Relaxed surfaces of InFSb2Ba2 (P42/mcm)

Miller indices refer to the conventional cell with roughly a = 7.4 Å, c = 7.0 Å. A slab's termination, or an adsorbate's site, needn't be the most stable one. Unless it was free, the lattice is the bulk crystal's, which may come from another functional.

A (100) slab (16 Ba, 8 F, 8 In and 16 Sb atoms), relaxed in r2SCAN+rVV10:
48
Lattice="7.4218 0 0 0 14.1608 0 0 0 30.6436" pbc="T T F"
F 3.738 8.721 8.107
F 3.738 12.52 8.107
Ba 2.512 10.621 9.041
Ba 5.104 7.257 9.455
Ba 5.104 13.984 9.455
Ba 2.198 3.54 9.798
Sb 6.1 10.621 9.895
Sb 1.527 0.171 9.979
Sb 5.66 3.54 10.046
Sb 1.527 6.91 9.979
In 0.153 8.868 11.543
In 0.153 12.374 11.543
In 7.284 1.759 11.641
In 7.284 5.322 11.641
Sb 1.741 10.621 13.098
Sb 5.854 7.185 13.171
Sb 5.854 14.056 13.171
Sb 1.39 3.54 13.289
Ba 5.23 10.621 13.835
Ba 2.27 0.005 13.896
Ba 5.065 3.54 13.943
Ba 2.27 7.075 13.896
F 3.685 1.764 15.305
F 3.685 5.317 15.305
F 3.736 8.844 15.338
F 3.736 12.397 15.338
Ba 5.151 7.085 16.747
Ba 2.357 10.621 16.701
Ba 5.151 14.156 16.747
Ba 2.191 3.54 16.808
Sb 6.032 10.621 17.354
Sb 1.568 0.105 17.473
Sb 5.681 3.54 17.546
Sb 1.568 6.975 17.473
In 0.138 8.839 19.002
In 0.138 12.402 19.002
In 7.268 1.787 19.101
In 7.268 5.293 19.101
Sb 1.762 10.621 20.598
Sb 1.322 3.54 20.749
Sb 5.895 7.251 20.665
Sb 5.895 13.99 20.665
Ba 5.224 10.621 20.845
Ba 2.318 0.177 21.188
Ba 2.318 6.904 21.188
Ba 4.91 3.54 21.603
F 3.684 1.641 22.537
F 3.684 5.439 22.537

A (100) slab (8 Ba, 4 F, 4 In and 8 Sb atoms), relaxed in r2SCAN+rVV10 with the first 10 atoms held:
24
Lattice="7.0804 0 0 0 7.4218 0 0 0 29.2135" pbc="T T F"
Sb 3.54 1.569 13.18
Sb 0 5.852 13.18
Ba 0 2.281 13.892
Ba 3.54 5.141 13.892
F 1.77 3.711 15.322
F 5.31 3.711 15.322
Ba 3.54 2.281 16.752
Ba 0 5.141 16.752
Sb 0 1.569 17.463
Sb 3.54 5.852 17.463
F 1.77 3.711 7.959
F 5.31 3.711 7.959
Ba 3.54 2.424 8.998
Ba 0 4.998 8.998
Sb 0 1.567 10.064
Sb 3.54 5.854 10.064
In 1.77 0 11.564
In 5.31 0 11.564
In 1.77 0 19.057
In 5.31 0 19.057
Sb 3.54 1.67 20.735
Sb 0 5.752 20.735
Ba 0 2.246 20.961
Ba 3.54 5.176 20.961

A (110) slab (8 Ba, 4 F, 4 In and 8 Sb atoms), relaxed in r2SCAN+rVV10 with the first 4 atoms held:
24
Lattice="7.0804 0 0 0 10.496 0 0 0 25.4869" pbc="T T F"
Ba 3.54 5.248 12.142
Sb 0 0 12.339
Sb 0 5.248 13.148
Ba 3.54 0 13.345
Sb 0 0 7.852
Ba 3.54 5.248 8.262
F 1.462 5.248 9.533
F 5.618 5.248 9.533
In 1.819 0 9.945
In 5.262 0 9.945
Sb 3.54 2.286 10.282
Ba 0 3.109 10.278
Ba 0 7.386 10.278
Sb 3.54 8.21 10.282
Ba 0 2.139 15.208
Sb 3.54 2.962 15.205
Sb 3.54 7.534 15.205
Ba 0 8.357 15.208
In 1.819 5.248 15.542
In 5.262 5.248 15.542
F 1.462 0 15.954
F 5.618 0 15.954
Ba 3.54 0 17.224
Sb 0 5.248 17.635

A (211) slab (16 Ba, 8 F, 8 In and 16 Sb atoms), relaxed in r2SCAN+rVV10 with the first 24 atoms held:
48
Lattice="10.2574 0 0 0.4827 12.6517 0 0 0 26.3185" pbc="T T F"
In 4.148 5.186 10.905
F 4.39 11.512 10.905
Sb 4.062 8.021 11.021
Ba 3.72 1.536 11.078
Sb 9.605 8.341 11.253
Ba 9.464 2.012 11.422
Ba 6.646 10.435 11.891
Sb 6.506 4.106 12.06
Ba 2.133 10.911 12.236
Sb 1.791 4.425 12.292
F 1.463 0.935 12.408
In 1.705 7.261 12.408
F 9.277 3.009 13.911
In 9.518 9.335 13.911
Sb 9.432 12.17 14.026
Ba 9.09 5.685 14.083
Sb 4.717 12.49 14.258
Ba 4.577 6.16 14.427
Ba 1.276 1.933 14.896
Sb 1.618 8.255 15.066
Ba 7.02 2.408 15.241
Sb 7.161 8.574 15.297
F 6.833 5.084 15.413
In 7.075 11.41 15.413
In 9.303 1.009 8.03
F 9.479 7.459 8.046
Sb 9.021 3.725 8.07
Sb 4.212 4.287 8.249
Ba 9.267 9.987 8.29
Ba 4.631 10.556 8.539
F 6.792 9.09 8.561
Sb 1.683 12.183 8.809
Ba 1.189 5.986 8.993
Sb 6.825 0.13 9.211
In 6.525 3.011 9.216
Ba 7.134 6.566 9.179
In 4.215 0.933 17.102
Sb 3.915 3.814 17.107
Ba 4.088 10.03 17.139
Ba 10.034 10.61 17.326
Sb 9.54 4.413 17.509
Ba 6.592 6.04 17.779
F 4.431 7.506 17.757
Ba 1.956 6.609 18.029
Sb 7.011 12.308 18.069
Sb 1.719 0.219 18.248
In 1.437 2.935 18.289
F 1.744 9.136 18.272

A (112) slab (16 Ba, 8 F, 8 In and 16 Sb atoms), relaxed in r2SCAN+rVV10:
48
Lattice="10.496 0 0 0 12.6609 0 0 0 27.5394" pbc="T T F"
In 0 5.601 7.247
F 0 12.166 8.119
Sb 5.248 11.821 8.234
Ba 5.248 7.861 8.603
Sb 2.292 5.827 9.321
Sb 8.204 5.827 9.321
Ba 1.981 12.116 9.512
Ba 8.515 12.116 9.512
In 0 7.015 10.48
In 5.248 0.594 10.696
F 0 0.837 10.751
Ba 5.248 4.382 10.779
Sb 5.248 10.378 10.772
F 5.248 6.999 11.006
Sb 0 9.778 11.116
Ba 0 3.461 11.151
Sb 3.065 1.623 12.162
Sb 7.431 1.623 12.162
Ba 3.145 7.821 12.388
Ba 7.351 7.821 12.388
Sb 0 6.155 13.41
Ba 0 12.65 13.39
F 0 2.627 13.728
In 5.248 2.512 13.763
F 5.248 8.86 13.811
In 0 8.976 13.777
Sb 5.248 5.332 14.129
Ba 5.248 11.498 14.149
Ba 2.103 3.666 15.152
Ba 8.393 3.666 15.152
Sb 2.183 9.864 15.377
Sb 8.313 9.864 15.377
Sb 5.248 1.71 16.424
Ba 5.248 8.026 16.389
F 0 4.488 16.534
Sb 0 1.11 16.767
Ba 0 7.106 16.76
F 5.248 10.651 16.789
In 0 10.894 16.844
In 5.248 4.472 17.059
Ba 3.267 12.032 18.027
Ba 7.229 12.032 18.027
Sb 2.956 5.661 18.218
Sb 7.54 5.661 18.218
Ba 0 3.627 18.936
Sb 0 12.328 19.305
F 5.248 11.983 19.42
In 5.248 5.887 20.293
